Relaxed crystal structures

ThCu (Cmcm), relaxed in r2SCAN:
{"group": "Cmcm", "cell": {"a": 3.694, "b": 11.605, "c": 4.232}, "sites": [["Th", "4c", 0, 0.1497, 0.25], ["Cu", "4c", 0, 0.4385, 0.25]]}

ScCu (Pm-3m), no spin, relaxed in r2SCAN:
{"group": "Pm-3m", "cell": {"a": 3.236}, "sites": [["Sc", "1a", 0, 0, 0], ["Cu", "1b", 0.5, 0.5, 0.5]]}

ScCu (Pnma), relaxed in r2SCAN:
{"group": "Pnma", "cell": {"a": 6.532, "b": 4.316, "c": 5.002}, "sites": [["Sc", "4c", 0.1863, 0.25, 0.1525], ["Cu", "4c", 0.0293, 0.25, 0.6414]]}

NiAl (P213), no spin, relaxed in r2SCAN:
{"group": "P2_13", "cell": {"a": 4.578}, "sites": [["Al", "4a", 0.8446, 0.8446, 0.8446], ["Ni", "4a", 0.1458, 0.1458, 0.1458]]}
